Relaxed structures from a DFT study of the Ag vacancy at the 1/2⟨110⟩ edge dislocation in Ag (Fm-3m)

They can include metastable forms and reference structures, such as a clean host or a free molecule. Learned potentials proposed many of the starting structures, and made any amorphous part.

The defect in the dipole's cell (Ag743), relaxed in PBEsol with the first 502 atoms held:
743
Lattice="44.7243 0 0 0.0742 28.0606 2.4825 0 0 9.93" pbc="T T T"
Ag 2.851 1.278 0.74
Ag 17.828 1.309 0.727
Ag 5.831 1.37 0.713
Ag 8.823 1.406 0.7
Ag 11.834 1.407 0.698
Ag 14.84 1.382 0.706
Ag 21.371 8.113 0.733
Ag 35.686 0.871 0.828
Ag 38.652 0.923 0.821
Ag 41.619 1.02 0.801
Ag 44.594 1.149 0.772
Ag 20.813 1.187 0.76
Ag 2.205 8.219 0.763
Ag 18.615 8.267 0.823
Ag 4.942 8.344 0.886
Ag 15.89 8.344 0.969
Ag 7.666 8.354 1.034
Ag 10.408 8.318 1.119
Ag 13.159 8.323 1.093
Ag 7.291 3.689 1.427
Ag 10.323 3.689 1.405
Ag 13.361 3.683 1.412
Ag 16.388 3.652 1.448
Ag 22.384 3.413 1.539
Ag 1.283 3.509 1.516
Ag 19.396 3.549 1.497
Ag 4.277 3.631 1.471
Ag 36.99 10.206 1.524
Ag 39.812 10.262 1.542
Ag 28.304 3.215 1.581
Ag 31.247 3.175 1.585
Ag 34.188 3.17 1.587
Ag 37.128 3.201 1.586
Ag 25.353 3.294 1.567
Ag 40.073 3.27 1.574
Ag 43.03 3.377 1.551
Ag 42.62 10.367 1.566
Ag 0.684 10.513 1.605
Ag 20.121 10.562 1.635
Ag 3.462 10.659 1.667
Ag 6.243 10.733 1.748
Ag 17.342 10.686 1.708
Ag 42.49 17.479 1.653
Ag 0.55 17.631 1.697
Ag 3.353 17.748 1.724
Ag 6.171 17.817 1.743
Ag 14.646 17.824 1.748
Ag 9.02 10.729 1.817
Ag 11.79 10.718 1.832
Ag 14.562 10.723 1.789
Ag 8.997 17.844 1.758
Ag 11.822 17.844 1.761
Ag 8.808 5.973 2.09
Ag 11.844 5.965 2.076
Ag 14.892 5.957 2.115
Ag 17.975 5.896 2.209
Ag 5.738 5.956 2.161
Ag 41.464 5.625 2.344
Ag 23.972 5.651 2.331
Ag 44.409 5.737 2.311
Ag 21.005 5.773 2.288
Ag 2.676 5.865 2.253
Ag 29.819 5.511 2.363
Ag 32.726 5.492 2.366
Ag 35.631 5.503 2.367
Ag 38.542 5.545 2.361
Ag 26.904 5.562 2.354
Ag 38.371 12.588 2.378
Ag 41.173 12.672 2.41
Ag 43.964 12.809 2.443
Ag 7.437 27.154 2.445
Ag 10.408 27.176 2.444
Ag 13.383 27.163 2.445
Ag 2.026 12.96 2.481
Ag 18.78 12.996 2.5
Ag 4.818 13.067 2.527
Ag 40.976 19.775 2.482
Ag 40.269 26.726 2.541
Ag 43.249 26.849 2.509
Ag 1.503 26.981 2.479
Ag 19.326 27.015 2.471
Ag 4.472 27.089 2.455
Ag 16.354 27.112 2.452
Ag 7.614 13.105 2.576
Ag 10.404 13.104 2.605
Ag 13.193 13.098 2.594
Ag 15.985 13.076 2.55
Ag 43.745 19.926 2.555
Ag 1.839 20.052 2.575
Ag 4.688 20.14 2.578
Ag 7.549 20.188 2.581
Ag 10.413 20.203 2.584
Ag 13.275 20.193 2.583
Ag 16.134 20.155 2.579
Ag 1.36 1.215 3.238
Ag 4.34 1.331 3.207
Ag 19.32 1.252 3.226
Ag 7.325 1.394 3.187
Ag 10.328 1.41 3.181
Ag 13.339 1.399 3.183
Ag 16.335 1.353 3.197
Ag 31.307 7.837 3.17
Ag 34.17 7.833 3.171
Ag 25.595 7.933 3.179
Ag 28.447 7.867 3.174
Ag 37.033 7.854 3.174
Ag 39.893 7.911 3.177
Ag 22.768 8.042 3.195
Ag 42.737 8.008 3.181
Ag 0.821 8.142 3.21
Ag 39.749 14.986 3.238
Ag 37.169 0.891 3.308
Ag 40.134 0.966 3.295
Ag 43.105 1.082 3.269
Ag 19.987 8.192 3.252
Ag 3.578 8.291 3.299
Ag 42.539 15.107 3.282
Ag 0.601 15.26 3.319
Ag 17.251 8.322 3.375
Ag 6.304 8.363 3.445
Ag 3.395 15.386 3.351
Ag 17.415 15.407 3.36
Ag 6.198 15.457 3.383
Ag 9.004 15.478 3.409
Ag 11.808 15.476 3.415
Ag 14.612 15.46 3.395
Ag 0.195 22.325 3.434
Ag 3.134 22.431 3.405
Ag 6.052 22.502 3.391
Ag 8.961 22.537 3.387
Ag 11.866 22.54 3.388
Ag 14.774 22.515 3.392
Ag 14.527 8.338 3.522
Ag 41.941 22.197 3.485
Ag 9.034 8.334 3.572
Ag 11.785 8.315 3.603
Ag 5.781 3.67 3.93
Ag 8.806 3.692 3.894
Ag 11.843 3.686 3.887
Ag 14.876 3.675 3.91
Ag 23.871 3.349 4.037
Ag 41.549 3.32 4.047
Ag 44.516 3.442 4.017
Ag 20.892 3.481 4.002
Ag 2.778 3.575 3.977
Ag 17.894 3.609 3.955
Ag 35.578 10.193 3.999
Ag 38.402 10.228 4.015
Ag 41.218 10.309 4.035
Ag 26.83 3.249 4.058
Ag 29.776 3.19 4.066
Ag 32.718 3.168 4.068
Ag 35.658 3.181 4.069
Ag 38.599 3.23 4.064
Ag 44.016 10.436 4.065
Ag 21.511 10.482 4.09
Ag 2.073 10.59 4.115
Ag 41.101 17.405 4.104
Ag 18.733 10.634 4.151
Ag 4.852 10.708 4.189
Ag 15.952 10.715 4.233
Ag 43.88 17.557 4.16
Ag 1.949 17.695 4.195
Ag 4.76 17.789 4.216
Ag 7.584 17.835 4.234
Ag 10.41 17.846 4.244
Ag 13.234 17.837 4.239
Ag 16.056 17.802 4.22
Ag 43.327 24.556 4.23
Ag 1.575 24.684 4.197
Ag 4.529 24.784 4.176
Ag 7.472 24.844 4.168
Ag 16.298 24.805 4.175
Ag 10.412 24.866 4.168
Ag 13.353 24.854 4.169
Ag 7.633 10.738 4.27
Ag 10.406 10.721 4.314
Ag 13.175 10.72 4.3
Ag 40.337 24.427 4.273
Ag 16.433 5.937 4.64
Ag 7.278 5.972 4.6
Ag 10.327 5.968 4.559
Ag 13.363 5.963 4.571
Ag 19.499 5.839 4.736
Ag 4.199 5.92 4.693
Ag 28.363 5.532 4.842
Ag 31.273 5.498 4.847
Ag 34.178 5.494 4.849
Ag 37.086 5.52 4.848
Ag 25.441 5.602 4.827
Ag 40.001 5.581 4.837
Ag 22.495 5.708 4.795
Ag 42.932 5.678 4.812
Ag 1.173 5.801 4.769
Ag 39.773 12.623 4.877
Ag 42.57 12.736 4.909
Ag 0.633 12.886 4.944
Ag 2.988 27.04 4.948
Ag 5.954 27.127 4.931
Ag 14.869 27.143 4.93
Ag 17.839 27.069 4.942
Ag 8.922 27.17 4.926
Ag 11.896 27.174 4.927
Ag 3.421 13.022 4.986
Ag 17.383 13.045 5.007
Ag 6.216 13.094 5.035
Ag 42.354 19.851 5.01
Ag 38.779 26.68 5.037
Ag 41.759 26.784 5.008
Ag 44.739 26.916 4.976
Ag 9.01 13.107 5.078
Ag 11.798 13.101 5.087
Ag 14.588 13.092 5.058
Ag 0.425 19.994 5.052
Ag 3.261 20.101 5.06
Ag 6.118 20.168 5.062
Ag 8.981 20.199 5.065
Ag 11.844 20.201 5.067
Ag 14.705 20.178 5.064
Ag 44.594 1.149 5.736
Ag 20.813 1.187 5.725
Ag 2.851 1.278 5.705
Ag 17.828 1.309 5.692
Ag 5.831 1.37 5.678
Ag 8.823 1.406 5.665
Ag 11.834 1.407 5.663
Ag 14.84 1.382 5.671
Ag 29.877 7.848 5.654
Ag 32.739 7.832 5.652
Ag 35.602 7.84 5.655
Ag 27.019 7.895 5.659
Ag 38.464 7.878 5.658
Ag 24.177 7.982 5.667
Ag 41.318 7.954 5.66
Ag 21.371 8.113 5.698
Ag 44.147 8.07 5.673
Ag 2.206 8.219 5.728
Ag 41.145 15.039 5.744
Ag 35.686 0.87 5.793
Ag 38.651 0.923 5.786
Ag 41.619 1.02 5.766
Ag 18.615 8.267 5.788
Ag 43.932 15.184 5.784
Ag 1.997 15.329 5.818
Ag 4.796 15.429 5.849
Ag 4.942 8.344 5.851
Ag 15.89 8.344 5.934
Ag 16.013 15.44 5.86
Ag 7.601 15.472 5.88
Ag 10.407 15.479 5.898
Ag 13.21 15.471 5.89
Ag 43.437 22.262 5.939
Ag 1.668 22.382 5.9
Ag 4.594 22.471 5.879
Ag 7.507 22.523 5.871
Ag 10.414 22.542 5.87
Ag 13.32 22.531 5.872
Ag 16.231 22.489 5.879
Ag 7.666 8.354 5.999
Ag 40.428 22.137 6.005
Ag 10.408 8.318 6.084
Ag 13.159 8.323 6.058
Ag 4.277 3.631 6.436
Ag 7.291 3.689 6.392
Ag 10.324 3.689 6.37
Ag 13.361 3.683 6.378
Ag 16.388 3.652 6.413
Ag 28.304 3.215 6.546
Ag 25.353 3.294 6.532
Ag 40.073 3.27 6.54
Ag 22.384 3.413 6.504
Ag 43.03 3.377 6.516
Ag 1.283 3.509 6.481
Ag 19.396 3.549 6.462
Ag 36.99 10.206 6.489
Ag 39.812 10.262 6.507
Ag 42.62 10.367 6.531
Ag 31.247 3.175 6.55
Ag 34.188 3.17 6.552
Ag 37.128 3.201 6.55
Ag 0.684 10.512 6.57
Ag 20.121 10.562 6.6
Ag 3.462 10.659 6.632
Ag 42.49 17.479 6.618
Ag 8.942 24.859 6.65
Ag 6.243 10.733 6.713
Ag 17.343 10.687 6.673
Ag 0.55 17.631 6.662
Ag 3.353 17.748 6.689
Ag 6.171 17.817 6.708
Ag 8.997 17.844 6.723
Ag 11.822 17.844 6.725
Ag 14.646 17.824 6.713
Ag 41.834 24.489 6.733
Ag 0.092 24.622 6.695
Ag 3.054 24.738 6.667
Ag 6.001 24.819 6.653
Ag 14.825 24.834 6.654
Ag 17.773 24.765 6.664
Ag 11.883 24.864 6.651
Ag 9.02 10.73 6.781
Ag 11.79 10.718 6.797
Ag 14.563 10.723 6.754
Ag 11.843 5.965 7.041
Ag 5.738 5.956 7.126
Ag 8.807 5.973 7.055
Ag 14.893 5.957 7.08
Ag 2.676 5.865 7.218
Ag 17.974 5.896 7.174
Ag 29.819 5.511 7.328
Ag 32.726 5.492 7.331
Ag 35.631 5.503 7.332
Ag 38.542 5.546 7.326
Ag 26.904 5.562 7.319
Ag 41.464 5.625 7.309
Ag 23.972 5.651 7.296
Ag 44.409 5.737 7.276
Ag 21.005 5.773 7.252
Ag 38.371 12.589 7.343
Ag 41.173 12.673 7.375
Ag 43.964 12.809 7.408
Ag 2.026 12.96 7.446
Ag 40.976 19.775 7.447
Ag 1.503 26.981 7.444
Ag 19.326 27.015 7.436
Ag 4.472 27.089 7.42
Ag 16.354 27.112 7.416
Ag 7.437 27.154 7.41
Ag 10.408 27.176 7.409
Ag 13.383 27.163 7.411
Ag 18.78 12.996 7.465
Ag 4.818 13.067 7.492
Ag 7.614 13.105 7.541
Ag 15.985 13.076 7.515
Ag 43.745 19.926 7.52
Ag 1.839 20.052 7.54
Ag 4.688 20.14 7.543
Ag 7.549 20.188 7.546
Ag 10.413 20.203 7.549
Ag 13.275 20.193 7.548
Ag 16.134 20.155 7.544
Ag 40.269 26.726 7.506
Ag 43.249 26.849 7.474
Ag 10.404 13.104 7.57
Ag 13.192 13.098 7.559
Ag 10.327 1.41 8.146
Ag 13.339 1.398 8.148
Ag 31.307 7.837 8.135
Ag 34.17 7.833 8.136
Ag 25.595 7.933 8.144
Ag 28.447 7.867 8.139
Ag 37.033 7.854 8.139
Ag 39.893 7.911 8.141
Ag 42.737 8.008 8.146
Ag 43.105 1.082 8.234
Ag 1.36 1.215 8.203
Ag 4.34 1.331 8.172
Ag 19.32 1.252 8.191
Ag 7.325 1.394 8.152
Ag 16.335 1.353 8.162
Ag 22.768 8.043 8.16
Ag 0.821 8.142 8.175
Ag 19.987 8.192 8.217
Ag 39.749 14.986 8.203
Ag 42.539 15.107 8.247
Ag 37.169 0.891 8.273
Ag 40.134 0.966 8.26
Ag 3.578 8.291 8.264
Ag 17.251 8.322 8.34
Ag 0.601 15.26 8.284
Ag 3.395 15.386 8.316
Ag 17.414 15.407 8.325
Ag 6.198 15.457 8.348
Ag 6.304 8.363 8.41
Ag 9.004 15.478 8.374
Ag 11.808 15.476 8.38
Ag 14.612 15.46 8.36
Ag 41.941 22.198 8.45
Ag 0.196 22.325 8.399
Ag 3.134 22.43 8.37
Ag 6.052 22.502 8.356
Ag 8.961 22.537 8.352
Ag 11.866 22.54 8.353
Ag 14.774 22.515 8.357
Ag 9.034 8.333 8.537
Ag 14.527 8.338 8.487
Ag 11.785 8.315 8.568
Ag 2.778 3.575 8.942
Ag 17.894 3.609 8.92
Ag 5.782 3.67 8.895
Ag 8.805 3.692 8.86
Ag 11.843 3.686 8.852
Ag 14.877 3.675 8.874
Ag 26.83 3.249 9.023
Ag 29.776 3.19 9.031
Ag 32.718 3.168 9.033
Ag 35.658 3.181 9.034
Ag 38.599 3.23 9.029
Ag 23.871 3.349 9.002
Ag 41.55 3.319 9.012
Ag 44.516 3.442 8.982
Ag 20.893 3.481 8.967
Ag 35.578 10.193 8.964
Ag 38.402 10.228 8.98
Ag 41.218 10.309 9
Ag 44.016 10.436 9.03
Ag 21.51 10.483 9.055
Ag 2.073 10.59 9.08
Ag 18.732 10.634 9.116
Ag 41.101 17.405 9.068
Ag 43.88 17.557 9.124
Ag 4.529 24.783 9.141
Ag 7.472 24.844 9.133
Ag 16.298 24.805 9.14
Ag 10.413 24.866 9.133
Ag 13.353 24.854 9.134
Ag 4.852 10.708 9.154
Ag 7.633 10.737 9.235
Ag 15.952 10.715 9.198
Ag 1.949 17.695 9.159
Ag 4.761 17.789 9.18
Ag 7.584 17.835 9.198
Ag 10.41 17.847 9.208
Ag 13.234 17.837 9.203
Ag 16.056 17.802 9.184
Ag 40.337 24.427 9.238
Ag 43.327 24.556 9.195
Ag 1.575 24.684 9.162
Ag 10.405 10.721 9.279
Ag 13.175 10.721 9.265
Ag 10.328 5.968 9.524
Ag 13.363 5.963 9.535
Ag 16.434 5.937 9.606
Ag 7.278 5.973 9.566
Ag 1.173 5.801 9.734
Ag 19.5 5.839 9.701
Ag 4.199 5.92 9.658
Ag 28.363 5.532 9.807
Ag 31.273 5.498 9.812
Ag 34.178 5.494 9.814
Ag 37.086 5.52 9.813
Ag 25.441 5.602 9.792
Ag 40.001 5.581 9.802
Ag 22.495 5.708 9.76
Ag 42.932 5.678 9.777
Ag 39.773 12.623 9.842
Ag 42.57 12.736 9.874
Ag 0.633 12.886 9.909
Ag 44.739 26.916 9.94
Ag 2.988 27.04 9.912
Ag 5.954 27.127 9.895
Ag 14.869 27.143 9.894
Ag 17.839 27.069 9.906
Ag 8.921 27.17 9.89
Ag 11.896 27.174 9.892
Ag 3.421 13.022 9.951
Ag 17.383 13.045 9.972
Ag 6.216 13.094 10
Ag 9.01 13.106 10.043
Ag 14.588 13.092 10.023
Ag 42.354 19.851 9.974
Ag 0.425 19.994 10.016
Ag 3.261 20.101 10.024
Ag 6.118 20.168 10.026
Ag 8.981 20.199 10.029
Ag 11.844 20.201 10.031
Ag 14.705 20.178 10.028
Ag 38.779 26.68 10.001
Ag 41.759 26.784 9.972
Ag 11.798 13.101 10.052
Ag 29.877 7.848 10.619
Ag 32.739 7.832 10.617
Ag 35.602 7.84 10.62
Ag 27.019 7.895 10.624
Ag 38.464 7.878 10.623
Ag 24.177 7.982 10.632
Ag 41.318 7.954 10.625
Ag 44.147 8.07 10.638
Ag 41.145 15.039 10.708
Ag 43.932 15.184 10.748
Ag 1.997 15.329 10.782
Ag 4.796 15.429 10.813
Ag 16.014 15.439 10.824
Ag 7.601 15.472 10.844
Ag 4.595 22.471 10.843
Ag 7.507 22.523 10.835
Ag 10.414 22.542 10.834
Ag 13.32 22.531 10.836
Ag 16.231 22.489 10.843
Ag 10.406 15.479 10.862
Ag 13.21 15.471 10.854
Ag 43.437 22.262 10.903
Ag 1.668 22.382 10.864
Ag 40.428 22.137 10.969
Ag 3.054 24.739 11.631
Ag 6.002 24.819 11.617
Ag 14.825 24.834 11.618
Ag 17.773 24.765 11.628
Ag 8.943 24.859 11.614
Ag 11.883 24.864 11.615
Ag 41.834 24.489 11.697
Ag 0.092 24.622 11.659
Ag 26.769 0.94 0.812
Ag 29.733 0.874 0.823
Ag 32.704 0.852 0.822
Ag 23.798 1.05 0.788
Ag 28.516 10.223 1.529
Ag 31.339 10.195 1.512
Ag 34.165 10.189 1.511
Ag 25.701 10.29 1.554
Ag 22.902 10.409 1.585
Ag 39.711 17.348 1.582
Ag 25.843 17.378 1.605
Ag 23.069 17.525 1.676
Ag 20.279 17.668 1.711
Ag 17.469 17.77 1.73
Ag 29.983 19.706 2.117
Ag 32.745 19.727 2.111
Ag 35.503 19.695 2.19
Ag 32.762 12.556 2.338
Ag 35.566 12.558 2.349
Ag 38.238 19.678 2.339
Ag 27.153 12.611 2.389
Ag 29.958 12.57 2.353
Ag 24.354 12.709 2.426
Ag 27.323 19.658 2.428
Ag 21.568 12.858 2.462
Ag 24.616 19.814 2.526
Ag 25.295 26.743 2.521
Ag 22.306 26.883 2.495
Ag 21.835 19.964 2.569
Ag 18.999 20.077 2.577
Ag 28.268 26.648 2.554
Ag 31.254 26.612 2.561
Ag 34.278 26.622 2.565
Ag 37.283 26.648 2.56
Ag 28.583 14.94 3.196
Ag 31.377 14.932 3.151
Ag 34.164 14.928 3.151
Ag 36.955 14.934 3.186
Ag 28.252 0.903 3.305
Ag 31.221 0.86 3.308
Ag 34.194 0.856 3.307
Ag 25.283 0.995 3.286
Ag 22.305 1.119 3.257
Ag 25.786 15.01 3.253
Ag 23.002 15.156 3.299
Ag 20.215 15.302 3.334
Ag 20.623 22.355 3.423
Ag 17.69 22.451 3.4
Ag 26.63 22.099 3.535
Ag 23.59 22.232 3.462
Ag 29.694 22.046 3.615
Ag 35.814 22.062 3.644
Ag 38.893 22.092 3.568
Ag 32.769 22.069 3.663
Ag 30.004 17.309 3.936
Ag 32.775 17.313 3.911
Ag 35.543 17.302 3.944
Ag 27.107 10.248 4.024
Ag 29.927 10.203 4.002
Ag 32.752 10.187 3.992
Ag 27.23 17.314 4.049
Ag 38.321 17.311 4.023
Ag 24.299 10.342 4.051
Ag 24.461 17.45 4.134
Ag 21.68 17.603 4.18
Ag 18.877 17.725 4.205
Ag 25.215 24.454 4.245
Ag 22.219 24.593 4.214
Ag 19.25 24.714 4.189
Ag 31.231 24.33 4.326
Ag 34.29 24.342 4.336
Ag 28.212 24.353 4.306
Ag 37.324 24.352 4.313
Ag 31.404 19.715 4.596
Ag 34.146 19.713 4.625
Ag 36.882 19.676 4.744
Ag 31.36 12.556 4.825
Ag 34.163 12.555 4.823
Ag 36.968 12.569 4.846
Ag 28.694 19.669 4.783
Ag 28.555 12.578 4.854
Ag 25.752 12.65 4.892
Ag 22.962 12.784 4.927
Ag 39.607 19.711 4.899
Ag 20.177 12.934 4.964
Ag 25.989 19.745 4.99
Ag 23.236 19.899 5.046
Ag 29.763 26.633 5.046
Ag 32.768 26.616 5.044
Ag 35.785 26.631 5.046
Ag 26.779 26.703 5.025
Ag 23.799 26.818 4.99
Ag 20.814 26.953 4.964
Ag 20.421 20.027 5.061
Ag 17.57 20.121 5.062
Ag 29.979 14.933 5.648
Ag 32.768 14.928 5.629
Ag 35.557 14.929 5.648
Ag 27.187 14.968 5.708
Ag 38.351 14.951 5.695
Ag 26.77 0.941 5.78
Ag 29.736 0.875 5.79
Ag 32.707 0.853 5.79
Ag 23.794 1.054 5.756
Ag 24.399 15.086 5.763
Ag 21.613 15.236 5.801
Ag 18.818 15.363 5.83
Ag 22.095 22.301 5.922
Ag 19.152 22.408 5.892
Ag 25.081 22.179 5.97
Ag 28.154 22.064 6.079
Ag 31.229 22.057 6.131
Ag 34.282 22.063 6.146
Ag 37.346 22.068 6.097
Ag 31.39 17.305 6.399
Ag 34.156 17.309 6.405
Ag 28.517 10.222 6.497
Ag 31.339 10.194 6.48
Ag 34.164 10.189 6.477
Ag 25.702 10.29 6.521
Ag 28.623 17.307 6.479
Ag 36.929 17.299 6.464
Ag 39.711 17.346 6.549
Ag 22.903 10.411 6.551
Ag 25.859 17.39 6.585
Ag 23.082 17.536 6.644
Ag 20.287 17.672 6.678
Ag 17.472 17.77 6.696
Ag 23.707 24.532 6.713
Ag 20.73 24.659 6.684
Ag 29.719 24.332 6.804
Ag 32.759 24.337 6.816
Ag 35.806 24.342 6.81
Ag 26.702 24.406 6.756
Ag 38.833 24.379 6.776
Ag 32.778 19.719 7.096
Ag 30.07 19.676 7.151
Ag 35.517 19.694 7.16
Ag 29.957 12.575 7.321
Ag 32.76 12.559 7.304
Ag 35.564 12.561 7.315
Ag 38.244 19.678 7.307
Ag 27.155 12.615 7.357
Ag 24.356 12.714 7.392
Ag 21.569 12.862 7.428
Ag 27.415 19.695 7.447
Ag 24.66 19.835 7.513
Ag 21.851 19.969 7.541
Ag 19.003 20.079 7.546
Ag 31.263 26.617 7.53
Ag 34.278 26.621 7.529
Ag 37.283 26.648 7.526
Ag 28.271 26.654 7.522
Ag 25.286 26.759 7.494
Ag 22.303 26.889 7.461
Ag 31.37 14.945 8.119
Ag 34.156 14.937 8.118
Ag 22.304 1.12 8.224
Ag 36.951 14.936 8.152
Ag 25.791 15.02 8.219
Ag 28.585 14.961 8.163
Ag 28.252 0.9 8.268
Ag 31.218 0.857 8.272
Ag 34.194 0.855 8.272
Ag 25.287 0.989 8.25
Ag 23.007 15.163 8.266
Ag 20.216 15.305 8.298
Ag 23.578 22.244 8.425
Ag 20.619 22.357 8.388
Ag 17.689 22.451 8.366
Ag 26.589 22.127 8.486
Ag 38.891 22.094 8.533
Ag 29.671 21.997 8.597
Ag 32.742 22.059 8.628
Ag 35.803 22.062 8.612
Ag 32.75 17.334 8.88
Ag 35.53 17.306 8.911
Ag 29.978 17.358 8.925
Ag 29.927 10.208 8.968
Ag 32.751 10.191 8.958
Ag 24.3 10.345 9.016
Ag 27.108 10.252 8.99
Ag 27.245 17.346 9.019
Ag 38.315 17.312 8.987
Ag 24.477 17.467 9.097
Ag 21.69 17.607 9.145
Ag 18.882 17.725 9.169
Ag 25.198 24.463 9.222
Ag 22.213 24.597 9.183
Ag 19.248 24.714 9.155
Ag 28.213 24.325 9.264
Ag 31.223 24.322 9.291
Ag 34.278 24.337 9.298
Ag 37.321 24.351 9.277
Ag 31.294 19.731 9.592
Ag 34.112 19.717 9.592
Ag 36.867 19.676 9.708
Ag 28.556 12.591 9.819
Ag 31.359 12.568 9.791
Ag 34.164 12.557 9.788
Ag 36.969 12.569 9.81
Ag 25.753 12.657 9.856
Ag 22.96 12.782 9.89
Ag 20.175 12.933 9.927
Ag 39.601 19.712 9.864
Ag 26.136 19.758 9.926
Ag 20.811 26.954 9.931
Ag 23.281 19.9 10.003
Ag 20.436 20.026 10.024
Ag 17.574 20.12 10.025
Ag 29.758 26.622 10.008
Ag 32.764 26.612 10.011
Ag 35.781 26.628 10.01
Ag 26.785 26.687 9.989
Ag 23.793 26.821 9.961
Ag 32.768 14.937 10.594
Ag 35.557 14.93 10.612
Ag 29.979 14.951 10.616
Ag 27.186 14.978 10.673
Ag 38.352 14.952 10.659
Ag 24.393 15.081 10.724
Ag 21.608 15.231 10.764
Ag 18.817 15.362 10.794
Ag 25.102 22.149 10.938
Ag 22.104 22.293 10.887
Ag 19.155 22.405 10.858
Ag 28.166 21.945 10.985
Ag 31.238 22.07 11.099
Ag 34.284 22.067 11.107
Ag 37.351 22.068 11.058
Ag 28.612 17.322 11.43
Ag 31.38 17.324 11.365
Ag 34.151 17.312 11.369
Ag 36.928 17.3 11.427
Ag 20.732 24.655 11.649
Ag 26.724 24.363 11.712
Ag 38.833 24.379 11.741
Ag 23.715 24.517 11.679
Ag 29.697 24.312 11.757
Ag 32.762 24.342 11.784
Ag 35.808 24.343 11.774
